Relaxed surfaces of ZnAl10O16 (R3m)

Miller indices refer to the conventional cell with roughly a = 5.7 Å, c = 27.4 Å. A slab's termination, or an adsorbate's site, needn't be the most stable one. Unless it was free, the lattice is the bulk crystal's, which may come from another functional.

A (11-20) slab with H added as an adsorbate (30 Al, 1 H, 48 O and 3 Zn atoms, net moment 1 μB), relaxed in RPBE with the first 48 atoms held:
82
Lattice="9.7929 0 0 -3.3878 9.3836 0 0 0 22.7963" pbc="T T F"
O 2.582 8.427 5.662
O 2.214 2.032 5.757
O 5.391 6.394 5.798
O -0.561 4.169 5.947
Al 0.82 3.008 6.051
Al 4.012 7.472 6.08
O -0.213 1.975 7.124
Al 6.383 5.814 7.139
Al 1.764 9.132 7.051
Al 3.028 1.301 7.156
O 4.817 1.577 7.304
O 6.55 3.985 7.287
O -1.69 6.446 7.326
O 4.674 8.581 7.326
O -0.085 8.88 7.266
Al 8.072 3.047 7.401
O 1.521 4.15 7.36
Al -0.259 5.326 7.367
O 3.209 6.458 7.393
Zn 9.659 0.098 7.469
Al 3.09 4.808 7.721
O 7.336 1.888 8.626
Al 5.609 2.743 8.63
O -0.742 4.036 8.595
O 0.552 6.441 8.608
Al -0.873 7.704 8.551
O 2.137 1.761 8.678
O 4.215 4.033 8.713
Al 3.911 7.648 8.709
O 2.362 8.675 8.726
Al 0.811 3.004 8.812
O 5.581 6.453 8.851
O -2.438 8.753 8.875
Al 4.933 -0.001 10.148
Al 1.728 0.642 10.148
Al 8.022 1.232 10.148
O 5.073 1.738 10.148
O 0.019 1.827 10.148
O 6.27 3.946 10.148
O 1.443 4.147 10.148
Zn 7.991 4.788 10.148
Al 4.88 5.131 10.148
Al 1.366 5.965 10.148
O 3.212 6.398 10.148
O -1.661 6.726 10.148
Al 6.488 7.575 10.148
O 4.772 8.702 10.148
O -0.173 8.831 10.148
O -2.463 8.752 11.431
Al 0.859 3.039 11.474
O 5.57 6.453 11.464
O 2.12 1.745 11.634
O 7.289 1.838 11.641
Al 5.583 2.751 11.649
O 4.235 4.058 11.597
Al 3.954 7.673 11.584
O 2.377 8.667 11.558
O 0.558 6.461 11.683
Al -0.924 7.701 11.743
O -0.73 4.009 11.793
Al 3.123 4.803 12.632
Al 8.029 2.931 12.829
O 1.568 4.099 12.836
O 4.794 1.587 12.984
O 6.577 3.944 13.028
Al -0.174 5.369 13.002
O -1.674 6.418 12.956
O 3.194 6.476 12.965
O 4.623 8.641 13.007
Al 6.441 5.772 13.135
O -0.056 8.872 13.067
Al 1.732 9.193 13.126
Al 2.957 1.306 13.185
Zn -3.335 9.377 13.335
O -0.394 2.09 13.591
Al 4.16 7.414 14.172
Al 0.857 3.157 14.358
O 5.439 6.293 14.504
O 2.298 2.185 14.567
O -0.055 4.65 14.636
O 2.586 8.458 14.668
H 1.968 8.2 15.374

A (11-20) slab with H added as an adsorbate (30 Al, 1 H, 48 O and 3 Zn atoms, net moment 1 μB), relaxed in RPBE with the first 48 atoms held:
82
Lattice="9.7929 0 0 -3.3878 9.3836 0 0 0 22.7963" pbc="T T F"
O 2.582 8.427 5.662
O 2.214 2.032 5.757
O 5.391 6.394 5.798
O -0.561 4.169 5.947
Al 0.82 3.008 6.051
Al 4.012 7.472 6.08
O -0.213 1.975 7.124
Al 6.383 5.814 7.139
Al 1.764 9.132 7.051
Al 3.028 1.301 7.156
O 4.817 1.577 7.304
O 6.55 3.985 7.287
O -1.69 6.446 7.326
O 4.674 8.581 7.326
O -0.085 8.88 7.266
Al 8.072 3.047 7.401
O 1.521 4.15 7.36
Al -0.259 5.326 7.367
O 3.209 6.458 7.393
Zn 9.659 0.098 7.469
Al 3.09 4.808 7.721
O 7.336 1.888 8.626
Al 5.609 2.743 8.63
O -0.742 4.036 8.595
O 0.552 6.441 8.608
Al -0.873 7.704 8.551
O 2.137 1.761 8.678
O 4.215 4.033 8.713
Al 3.911 7.648 8.709
O 2.362 8.675 8.726
Al 0.811 3.004 8.812
O 5.581 6.453 8.851
O -2.438 8.753 8.875
Al 4.933 -0.001 10.148
Al 1.728 0.642 10.148
Al 8.022 1.232 10.148
O 5.073 1.738 10.148
O 0.019 1.827 10.148
O 6.27 3.946 10.148
O 1.443 4.147 10.148
Zn 7.991 4.788 10.148
Al 4.88 5.131 10.148
Al 1.366 5.965 10.148
O 3.212 6.398 10.148
O -1.661 6.726 10.148
Al 6.488 7.575 10.148
O 4.772 8.702 10.148
O -0.173 8.831 10.148
O 5.572 6.434 11.423
O -2.524 8.747 11.424
Al 0.989 3.048 11.549
O 2.187 1.685 11.632
O 7.275 1.802 11.634
Al 5.593 2.783 11.603
O 4.283 4.123 11.61
Al 3.944 7.69 11.566
O 2.342 8.66 11.559
O -0.67 4.038 11.784
O 0.506 6.516 11.849
Al -1.068 7.689 11.753
O 2.931 6.516 12.679
Al 8.11 2.872 12.764
Al 3.396 4.821 12.928
O 4.669 1.838 13.041
O 6.628 3.843 13.013
O 1.794 4.021 12.968
Al 6.254 5.62 13.004
O -1.861 6.354 12.987
Al 1.509 7.908 12.998
O -0.124 8.743 13.003
Al -0.361 5.322 13.076
O 4.707 8.352 13.139
Al 2.948 1.145 13.212
O -0.245 2.003 13.343
Zn 6.432 9.275 13.433
H 5.151 1.878 13.881
O 4.731 5.613 14.11
Al 3.796 7.249 14.177
Al 0.924 3.038 14.309
O 2.218 1.904 14.633
O -0.193 4.416 14.577
O 2.245 7.925 14.634

A (11-20) slab (30 Al, 48 O and 3 Zn atoms), relaxed in RPBE with the first 48 atoms held:
81
Lattice="9.7929 0 0 -3.3878 9.3836 0 0 0 22.7963" pbc="T T F"
O 2.582 8.427 5.662
O 2.214 2.032 5.757
O 5.391 6.394 5.798
O -0.561 4.169 5.947
Al 0.82 3.008 6.051
Al 4.012 7.472 6.08
O -0.213 1.975 7.124
Al 6.383 5.814 7.139
Al 1.764 9.132 7.051
Al 3.028 1.301 7.156
O 4.817 1.577 7.304
O 6.55 3.985 7.287
O -1.69 6.446 7.326
O 4.674 8.581 7.326
O -0.085 8.88 7.266
Al 8.072 3.047 7.401
O 1.521 4.15 7.36
Al -0.259 5.326 7.367
O 3.209 6.458 7.393
Zn 9.659 0.098 7.469
Al 3.09 4.808 7.721
O 7.336 1.888 8.626
Al 5.609 2.743 8.63
O -0.742 4.036 8.595
O 0.552 6.441 8.608
Al -0.873 7.704 8.551
O 2.137 1.761 8.678
O 4.215 4.033 8.713
Al 3.911 7.648 8.709
O 2.362 8.675 8.726
Al 0.811 3.004 8.812
O 5.581 6.453 8.851
O -2.438 8.753 8.875
Al 4.933 -0.001 10.148
Al 1.728 0.642 10.148
Al 8.022 1.232 10.148
O 5.073 1.738 10.148
O 0.019 1.827 10.148
O 6.27 3.946 10.148
O 1.443 4.147 10.148
Zn 7.991 4.788 10.148
Al 4.88 5.131 10.148
Al 1.366 5.965 10.148
O 3.212 6.398 10.148
O -1.661 6.726 10.148
Al 6.488 7.575 10.148
O 4.772 8.702 10.148
O -0.173 8.831 10.148
O 5.581 6.453 11.446
O -2.439 8.753 11.422
Al 0.81 3.004 11.484
O 2.137 1.761 11.619
O 4.215 4.033 11.583
Al 3.911 7.649 11.587
O 2.362 8.674 11.571
O 7.336 1.888 11.671
Al 5.608 2.742 11.667
O -0.742 4.036 11.702
O 0.552 6.441 11.689
Al -0.874 7.704 11.745
Al 3.087 4.809 12.571
Zn 9.658 0.099 12.826
Al 8.072 3.047 12.896
O 1.52 4.15 12.936
Al -0.259 5.326 12.93
O 3.206 6.459 12.902
O 4.817 1.576 12.993
O 6.55 3.984 13.01
O -1.691 6.445 12.971
O 4.674 8.58 12.971
O -0.086 8.88 13.031
Al 3.028 1.302 13.141
O -0.214 1.975 13.176
Al 6.382 5.814 13.156
Al 1.763 9.131 13.245
Al 0.82 3.009 14.248
Al 4.011 7.471 14.216
O -0.56 4.17 14.351
O 2.215 2.033 14.541
O 5.389 6.393 14.498
O 2.58 8.426 14.634

A (20-25) slab (50 Al, 80 O and 5 Zn atoms), relaxed in r2SCAN+rVV10 with the first 59 atoms held:
135
Lattice="5.6473 0 0 -2.8236 19.7936 0 0 0 27.1974" pbc="T T F"
Zn 2.824 8.894 11.314
O 2.824 4.688 11.42
O -1.416 14.588 11.427
O 1.416 14.588 11.427
O 0 4.62 11.456
Al 1.455 5.838 11.828
Al 4.192 5.838 11.828
Al 0 15.704 11.76
O 0 7.219 11.937
O 2.824 7.099 12.125
O -1.306 17.191 12.104
O 1.306 17.191 12.104
Al 0 2.924 12.223
Al 0 18.589 12.299
Al 2.824 14.343 12.429
O 1.587 0.158 12.467
O 4.06 0.158 12.467
O 0 10.084 12.565
O 2.824 10.18 12.744
Al -1.395 11.459 12.828
Al 1.395 11.459 12.828
Al 2.824 1.574 12.854
O 1.427 2.716 13.221
O 4.22 2.716 13.221
O 0 12.602 13.196
O 2.824 12.723 13.161
Al 0 8.441 13.307
Zn 0 0.004 13.542
O 2.824 15.592 13.648
O 1.408 5.698 13.655
O 4.24 5.698 13.655
O 0 15.524 13.685
Al 2.824 6.814 13.988
Al -1.455 16.742 14.056
Al 1.455 16.742 14.056
O 0 18.123 14.165
O 1.517 8.301 14.332
O 4.13 8.301 14.332
O 2.824 18.002 14.354
Al 2.824 9.7 14.528
Al 0 13.828 14.451
Al 0 5.453 14.658
O 1.587 11.062 14.696
O 4.06 11.062 14.696
O 2.824 1.194 14.793
O 0 1.29 14.972
Al 1.428 2.569 15.056
Al 4.219 2.569 15.056
Al 2.824 12.477 15.082
O 2.824 3.713 15.425
O 0 3.833 15.39
O -1.427 13.62 15.449
O 1.427 13.62 15.449
Al 0 19.345 15.536
Zn 0 10.908 15.771
O 2.824 6.634 15.913
O 0 6.702 15.877
O -1.408 16.602 15.883
O 1.408 16.602 15.883
O -1.363 12.375 6.733
O 1.363 12.375 6.733
Al 2.824 12.423 7.483
Al 0 12.452 7.716
O 0 8.349 8.164
O 2.824 8.263 8.188
Al 1.398 9.456 8.478
Al 4.249 9.456 8.478
O 2.824 10.767 8.581
O 0 10.791 8.662
O 0 13.814 8.866
O 1.455 3.826 9.077
O 4.192 3.826 9.077
Al 2.824 6.724 9.086
O 2.824 13.44 9.098
Al 0 4.497 9.582
Al -1.365 14.864 9.65
Al 1.365 14.864 9.65
O 2.824 16.015 9.664
O 1.302 6.401 9.861
O 4.346 6.401 9.861
O 0 16.004 9.92
Al 0 7.7 10.042
Al 2.824 3.488 10.058
Al 2.824 11.922 10.089
O -1.236 9.108 10.251
O 1.236 9.108 10.251
O 2.824 19.04 10.376
O 0 19.192 10.407
Al 0 10.517 10.647
Al 1.381 0.454 10.697
Al 4.266 0.454 10.697
O 2.824 1.842 10.833
O 0 1.712 10.861
O -1.388 11.628 10.982
O 1.388 11.628 10.982
Al 2.824 17.343 10.982
Al 1.342 7.93 16.174
Al 4.305 7.93 16.174
Al 2.824 17.686 16.217
O 2.824 9.102 16.443
O 0 9.048 16.463
O -1.509 19.197 16.493
O 1.509 19.197 16.493
Al 0 0.847 16.824
Al 2.824 4.905 16.792
Al 0 16.328 16.91
O 1.23 2.183 16.977
O 4.417 2.183 16.977
O 2.824 12.107 16.972
O 0 12.213 17.15
Al 0 3.808 17.286
Al -1.43 13.407 17.31
Al 1.43 13.407 17.31
O 0 14.709 17.595
O 1.389 4.74 17.682
O 4.258 4.74 17.682
O 2.824 14.57 17.708
Al 2.824 10.478 17.924
Zn 2.824 1.914 17.976
O 0 17.616 18.147
O 2.824 17.516 18.161
Al -1.358 18.861 18.346
Al 1.358 18.861 18.346
O 0 0.13 18.558
O -1.363 10.335 18.732
O 1.363 10.335 18.732
O 2.824 0.17 18.816
Al 0 11.399 18.814
Al 2.824 15.863 18.976
O -1.176 12.99 19.226
O 1.176 12.99 19.226
Al 0 14.501 19.491
Zn 2.824 13.553 19.934
O -1.439 15.452 19.929
O 1.439 15.452 19.929

A (10-14) slab (30 Al, 48 O and 3 Zn atoms), relaxed in r2SCAN+rVV10 with the first 37 atoms held:
81
Lattice="5.6473 0 0 0 11.1292 0 0 0 25.8299" pbc="T T F"
O 2.824 4.168 10.933
O 0 6.751 10.933
O 2.824 1.26 11.031
O 0 4.108 10.983
O 0 9.684 10.975
Al 1.395 11.083 10.957
Al 4.252 11.083 10.957
O 0 1.148 11.089
Al 1.455 5.376 11.103
Al 4.192 5.376 11.103
O 2.824 6.671 11.142
O 2.824 9.813 11.131
Al 0 8.223 12.031
Al 0 2.6 12.073
O 1.408 5.605 12.921
O 4.24 5.605 12.921
O 1.587 11.068 12.867
O 4.06 11.068 12.867
Al 2.824 1.404 12.962
Al 2.824 6.765 13.024
Al 2.824 9.7 12.975
O 1.427 2.597 13.092
O 4.22 2.597 13.092
O 1.517 8.291 13.063
O 4.13 8.291 13.063
Zn 0 0.003 13.951
Al 0 5.566 13.952
O 2.824 1.42 14.938
Al 1.428 2.82 14.92
Al 4.219 2.82 14.92
O 0 7.034 14.897
O 2.824 6.974 14.946
O 2.824 9.617 14.896
O 0 4.125 14.994
O 2.824 4.014 15.052
Al 1.369 8.242 15.066
Al 4.279 8.242 15.066
O 0 2.758 6.611
O 2.824 3.861 7.01
O 2.824 6.916 7.044
O 2.824 9.379 6.983
O 2.824 1.285 7.079
O 0 6.946 7.092
Al 1.406 8.174 7.143
Al 4.241 8.174 7.143
O 0 9.404 7.071
Al 1.561 2.552 7.236
Al 4.087 2.552 7.236
Al 2.824 5.414 7.953
Al 2.824 10.831 8.015
Al 0 9.693 8.919
O 1.375 2.759 8.986
O 4.272 2.759 8.986
O 1.287 5.374 9.041
O 4.361 5.374 9.041
Al 0 6.813 8.964
O 1.245 8.179 8.972
O 4.402 8.179 8.972
O 1.41 10.873 9.087
O 4.237 10.873 9.087
Al 0 3.917 9.185
Al 2.824 2.7 10.021
Zn 2.824 8.267 10.042
O 0 1.604 15.031
O 0 9.506 15.022
Al 2.824 5.538 16.059
Al 2.824 11.086 16.054
Al 0 1.321 16.823
O 1.203 2.742 16.93
O 4.444 2.742 16.93
Al 0 4.31 16.883
O 1.403 8.469 16.88
O 4.244 8.469 16.88
Al 0 9.699 16.896
O 1.246 11.124 16.889
O 4.401 11.124 16.889
O 1.478 5.254 17.129
O 4.169 5.254 17.129
Zn 2.824 3.585 17.564
Al 2.824 8.617 17.963
O 2.824 9.45 19.348

A (01-12) slab (30 Al, 48 O and 3 Zn atoms), relaxed in r2SCAN+rVV10 with the first 37 atoms held:
81
Lattice="5.6473 0 0 0 9.59 0 0 0 28.3463" pbc="T T F"
Al 0 9.282 11.545
Al 2.824 4.555 11.569
O 1.427 8.438 12.116
O 4.22 8.438 12.116
O 0 1.442 12.178
O 2.824 1.516 12.199
O 1.306 3.74 12.206
O 4.341 3.74 12.206
O 2.824 6.25 12.182
O 0 6.194 12.377
Al 1.455 2.056 13.293
Al 4.192 2.056 13.293
Al 0 4.606 13.321
Al 1.428 7.052 13.329
Al 4.219 7.052 13.329
O 0 2.971 14.334
O 2.824 2.753 14.385
O 1.237 5.465 14.391
O 4.411 5.465 14.391
O 2.824 7.615 14.391
O 0 7.726 14.449
O 1.408 0.682 14.506
O 4.24 0.682 14.506
Zn 2.824 4.606 15.055
Al 0 9.398 15.054
Al 2.824 1.25 15.522
Al 0 6.211 15.656
Al 2.824 7.619 16.144
Al 0 2.892 16.169
O 1.397 6.775 16.715
O 4.251 6.775 16.715
O 1.517 2.077 16.806
O 4.13 2.077 16.806
O 0 4.587 16.782
O 0 9.444 16.799
O 2.824 9.369 16.777
O 2.824 4.531 16.976
Al 0 6.227 7.43
O 0 3.227 7.684
O 1.482 5.43 7.709
O 4.165 5.429 7.709
O 0 7.95 7.683
O 2.824 8.024 7.785
Al 2.824 6.276 8.616
Al 1.253 3.835 8.739
Al 4.394 3.835 8.739
Al 1.393 8.58 8.782
Al 4.255 8.58 8.782
O 2.824 4.582 9.668
O 0 9.326 9.736
O 1.603 7.1 9.815
O 4.044 7.1 9.815
O 2.824 9.428 9.808
O 1.423 2.371 9.865
O 4.225 2.371 9.865
O 0 4.478 9.919
Al 2.824 1.51 10.455
Zn 0 6.306 10.531
Al 0 2.909 10.956
Al 2.824 7.859 11.098
Al 1.446 0.444 17.912
Al 1.33 5.366 17.902
Al 4.215 0.364 18.032
Al 2.832 2.901 17.997
Al 4.18 5.428 17.959
O 2.847 1.291 18.79
O 1.538 3.764 18.938
O 5.587 5.947 18.948
O 2.672 6.053 18.933
O 1.622 8.552 18.905
O 0.033 0.932 19.154
O 3.986 3.82 19.257
O 4.161 8.507 19.411
Zn 0.005 2.894 19.597
Al 0.187 8.692 19.85
Al 2.718 7.538 19.93
Al 2.66 4.779 20.299
Al 5.611 5.995 20.756
O 0.917 7.541 20.992
O 3.817 6.085 21.052
O 1.138 4.774 21.214

A (11-29) slab (50 Al, 80 O and 5 Zn atoms), relaxed in r2SCAN+rVV10 with the first 51 atoms held:
135
Lattice="9.7814 0 0 -1.6302 12.3731 0 0 0 24.8557" pbc="T T F"
O 1.63 5.059 10.639
O 6.319 5.069 10.648
O 0.813 11.289 10.685
O 5.703 11.295 10.679
O 3.26 1.275 10.958
O 2.437 7.498 11.014
O 7.327 7.519 10.991
O 8.273 1.411 11.086
Al 0 9.862 11.276
Al 7.311 11.903 11.316
Al 2.42 11.963 11.253
Al 3.241 5.893 11.422
Al 6.521 1.812 11.463
O 4.177 4.222 11.549
O 3.26 10.269 11.658
O 8.156 10.325 11.711
O 9.067 3.982 11.805
Al 0 2.281 11.904
O 0.754 0.517 12.038
O 0.018 6.542 12.032
O 4.891 6.633 12.117
O 5.645 0.372 12.192
Zn 3.26 2.71 12.307
Al 4.94 10.966 12.314
Al 0.825 4.938 12.439
Al 8.151 6.979 12.443
Al 5.715 4.915 12.463
O 1.428 3.135 12.706
O 6.521 3.126 12.697
O 0.813 9.362 12.737
O 5.703 9.356 12.743
O 2.437 5.586 13.05
O 6.521 11.715 13.016
O 7.327 5.565 13.072
O 1.752 11.851 13.144
Al 4.891 7.928 13.334
Al 7.311 10.029 13.311
Al 2.42 9.97 13.374
Al 8.132 3.96 13.48
Al 0 12.252 13.521
O 9.067 2.289 13.607
O 8.151 8.336 13.717
O 3.265 8.392 13.769
O 4.177 2.049 13.863
Al 4.891 0.348 13.962
O 4.908 4.609 14.09
O 4.015 10.957 14.097
O 0 4.7 14.175
O -0.876 10.812 14.25
Zn 8.151 0.777 14.365
Al 0.05 9.033 14.372
O 8.299 5.337 6.861
Al 6.877 5.573 7.672
O -0.644 7.783 7.671
Al -0.053 5.907 7.774
O 0.256 10.335 7.815
O 0.914 4.422 7.927
O 5.858 4.181 8.069
O 5.243 10.626 8.137
Al 0.807 8.727 8.284
O 7.379 1.067 8.422
O 1.409 6.918 8.458
Al -1.152 10.829 8.517
O 2.343 0.844 8.62
Al 6.767 2.755 8.551
O 6.549 6.966 8.64
Zn 3.235 7.157 8.577
O 2.578 9.086 8.792
Al 4.813 12.028 8.944
O 8.325 3.251 9.024
O 3.416 3.294 9.123
O 7.583 9.556 9.085
Al 8.177 7.772 9.226
Al 3.789 1.528 9.26
Al 8.966 1.65 9.341
Al 1.675 3.779 9.282
Al 5.908 9.772 9.45
O -0.711 6.141 9.512
O 8.102 12.252 9.532
O 4.881 0.032 9.562
O 4.209 5.969 9.678
Al 4.833 4.229 9.788
O 5.707 2.471 9.988
O 0.74 2.292 10.126
O 4.91 8.53 10.138
O 0.066 8.551 10.077
Al 1.684 0.576 10.225
Zn 8.182 4.705 10.319
Al 0.809 6.807 10.382
Al 5.769 6.865 10.356
Al 3.195 8.947 10.409
Al 0.76 3.015 14.519
Al 5.707 3.022 14.476
Al 3.298 5.169 14.514
O 6.318 1.192 14.711
O 1.635 1.252 14.704
O 5.796 7.461 14.727
O 0.859 7.424 14.973
O 7.312 3.584 15.105
O 1.675 9.776 15.087
O 2.465 3.716 15.242
O 6.58 9.956 15.235
Al 2.499 8.068 15.332
Al 3.247 2.016 15.556
Al 0.135 5.939 15.604
O 3.291 6.503 15.646
Al 7.397 8.097 15.556
Al 4.845 10.224 15.619
O 4.129 0.367 15.753
O 9.059 0.138 15.943
O 8.241 6.348 15.876
O -0.925 9.074 16.043
O -0.135 2.626 16.199
O 4.969 2.668 16.281
Al 4.889 7.231 16.267
O 3.95 8.832 16.29
Zn 1.408 11.2 16.268
Al 0.838 1.033 16.43
Al 5.755 0.953 16.416
Al 8.156 10.677 16.376
Al 7.97 3.044 16.67
O 5.334 5.554 16.679
O 4.708 11.639 16.706
O 0.876 5.096 16.925
O -0.204 11.774 16.876
Al 7.019 5.914 17.029
O 2.194 2.06 17.062
O 6.488 7.634 17.123
Al 2.109 3.907 17.177
Al 6.291 12.19 17.323
O 7.229 1.51 17.353
Al 5.107 4.055 17.457
O 7.07 4.212 17.727
O 7.207 10.905 17.887
O 3.541 4.136 18.119

A (10-14) slab (30 Al, 48 O and 3 Zn atoms), relaxed in r2SCAN+rVV10 with the first 40 atoms held:
81
Lattice="5.6473 0 0 0 11.1292 0 0 0 26.8594" pbc="T T F"
O 1.416 2.739 10.933
O 4.231 2.739 10.933
O 1.237 8.203 10.879
O 4.411 8.203 10.879
Al 0 3.899 11.036
Al 0 6.835 10.987
Al 0 9.667 10.974
O 1.306 5.425 11.075
O 4.341 5.425 11.075
O 1.397 10.86 11.105
O 4.251 10.86 11.105
Al 2.824 2.7 11.965
Zn 2.824 8.267 11.963
O 2.824 4.168 12.909
O 0 6.751 12.909
Al 1.395 11.083 12.932
Al 4.252 11.083 12.932
O 2.824 1.26 13.006
O 0 4.108 12.958
O 0 9.684 12.95
O 0 1.148 13.065
Al 1.455 5.376 13.078
Al 4.192 5.376 13.078
O 2.824 6.671 13.117
O 2.824 9.813 13.106
Al 0 2.6 14.048
Al 0 8.223 14.006
O 1.587 11.068 14.842
O 4.06 11.068 14.842
Al 2.824 1.404 14.937
O 1.408 5.605 14.896
O 4.24 5.605 14.896
Al 2.824 6.765 14.999
O 1.517 8.291 15.038
O 4.13 8.291 15.038
Al 2.824 9.7 14.95
O 1.427 2.597 15.068
O 4.22 2.597 15.068
Zn 0 0.003 15.926
Al 0 5.566 15.928
O 1.358 10.767 6.79
O 4.289 10.767 6.79
Al 2.824 10.913 7.513
Al 0 10.989 7.756
O 0 1.444 8.605
O 2.824 1.141 8.902
O 2.824 3.788 8.924
O 2.824 9.519 8.914
O 2.824 6.956 9.022
O 0 7.052 9.003
O 0 9.553 8.999
Al 1.364 2.62 9.139
Al 4.283 2.62 9.139
Al 1.414 8.153 9.076
Al 4.233 8.153 9.076
O 0 3.812 9.175
Al 2.824 5.339 9.931
Al 2.824 10.941 10.154
O 2.824 1.443 16.865
Al 1.429 2.783 16.926
Al 4.219 2.783 16.926
O 0 4.114 16.933
O 0 7.039 16.926
Al 1.336 8.33 16.911
Al 4.311 8.33 16.911
O 2.824 9.527 16.939
O 0 1.573 17.012
O 2.824 7.042 16.974
O 0 9.471 16.984
O 2.824 4.015 17.076
Al 2.824 0.043 18.12
Al 2.824 5.531 18.074
Al 0 1.116 18.803
Al 0 4.296 18.835
O 1.363 0.056 18.941
O 4.285 0.056 18.941
O 1.177 2.763 18.886
O 4.47 2.763 18.886
O 1.437 5.317 19.077
O 4.21 5.317 19.077
Zn 2.824 3.463 19.469

A (02-21) slab (50 Al, 80 O and 5 Zn atoms), relaxed in r2SCAN+rVV10 with the first 66 atoms held:
135
Lattice="5.6473 0 0 -2.8236 18.1109 0 0 0 28.0949" pbc="T T F"
O 1.397 2.084 11.383
O 4.251 2.084 11.383
O 0 11.141 11.357
O 2.824 11.264 11.386
Al 2.824 13.034 11.546
Al 0 14.548 11.633
Al 1.369 5.486 11.707
Al 4.279 5.486 11.707
Al 2.824 16.3 11.841
O 1.587 9.062 11.904
O 4.06 9.062 11.904
O 2.824 18.095 12.003
O 0 18.09 12.206
O 2.824 6.635 12.482
O 0 6.437 12.586
O -1.306 15.674 12.664
O 1.306 15.674 12.664
Zn 0 8.399 12.764
Al 1.395 1.052 12.908
Al 4.252 1.052 12.908
Al 2.824 10.105 12.937
Al 0 11.591 13.052
O 1.416 4.465 13.229
O 4.231 4.465 13.229
O 0 13.444 13.22
O 2.824 13.521 13.222
Al 0 16.795 13.522
O 0 1.866 13.792
O 2.824 1.988 13.821
O -1.427 10.919 13.819
O 1.427 10.919 13.819
Al 2.824 3.759 13.981
Al 0 5.273 14.068
Al -1.455 14.322 14.142
Al 1.455 14.322 14.142
Al 2.824 7.025 14.276
O -1.237 17.898 14.339
O 1.237 17.898 14.339
O 2.824 8.82 14.439
O 0 8.815 14.641
O 0 15.47 14.917
O 2.824 15.273 15.022
O 1.306 6.398 15.099
O 4.341 6.398 15.099
Zn 2.824 17.235 15.199
Al -1.428 9.887 15.344
Al 1.428 9.887 15.344
Al 2.824 0.829 15.372
Al 0 2.315 15.487
O 0 4.169 15.655
O 2.824 4.246 15.657
O -1.408 13.301 15.664
O 1.408 13.301 15.664
Al 0 7.519 15.958
O 2.824 10.701 16.228
O 1.427 1.643 16.254
O 4.22 1.643 16.254
O 0 10.824 16.256
Al 0 12.594 16.416
Al 2.824 14.108 16.503
Al 1.455 5.046 16.578
Al 4.192 5.046 16.578
Al 0 15.86 16.712
O -1.237 8.622 16.774
O 1.237 8.622 16.774
O 0 17.655 16.874
O 2.824 0.545 7.222
O 0 0.621 7.301
Al 0 16.925 7.413
O -1.475 16.203 7.883
O 1.475 16.203 7.883
Al 1.422 1.434 8.126
Al 4.225 1.434 8.126
O 1.402 5.078 8.29
O 4.246 5.078 8.29
O 0 14.046 8.416
Al 2.824 17.251 8.536
O 2.824 2.387 8.866
O 0 2.527 8.875
Al 0 4.371 8.967
Al 2.824 5.522 9.111
Al -1.257 14.901 9.276
Al 1.257 14.901 9.276
O 1.222 0.243 9.493
O 4.426 0.243 9.493
O 0 9.297 9.649
Al 0 7.546 9.734
O 2.824 9.453 9.721
O 2.824 15.86 9.987
O 1.55 6.9 10.223
O 4.097 6.9 10.223
O 0 15.818 10.261
Zn 0 17.747 10.384
Al 0 1.293 10.534
Al -1.384 10.213 10.544
Al 1.384 10.213 10.544
Al 2.824 2.783 10.63
O 0 4.758 10.722
O -1.433 13.749 10.735
O 1.433 13.749 10.735
O 2.824 4.612 10.772
Al 2.824 7.968 11.064
O 0 6.105 17.149
O 2.824 17.623 17.105
Zn 2.824 7.895 17.525
O -1.509 15.249 17.461
O 1.509 15.249 17.461
O 2.824 5.905 17.631
Al 1.45 0.577 17.828
Al 4.197 0.577 17.828
Al 0 9.848 17.883
Al 2.824 11.062 18.008
O 1.358 3.937 18.051
O 4.289 3.937 18.051
O 2.824 12.968 18.074
O 0 13.077 18.111
Al 2.824 16.332 18.483
O 2.824 1.4 18.667
O 0 1.492 18.659
Al 0 3.196 18.725
O -1.397 10.438 18.694
O 1.397 10.438 18.694
Al 2.824 4.406 18.874
Al -1.365 14.019 18.917
Al 1.365 14.019 18.917
O -1.592 17.407 19.284
O 1.592 17.407 19.284
O 2.824 14.854 19.624
O 0 14.758 19.862
Zn 0 16.689 20.025
Al 0 0.546 20.35
O 2.824 3.693 20.392
Al 2.824 1.914 20.5
O 1.374 1.232 21.089
O 4.273 1.232 21.089
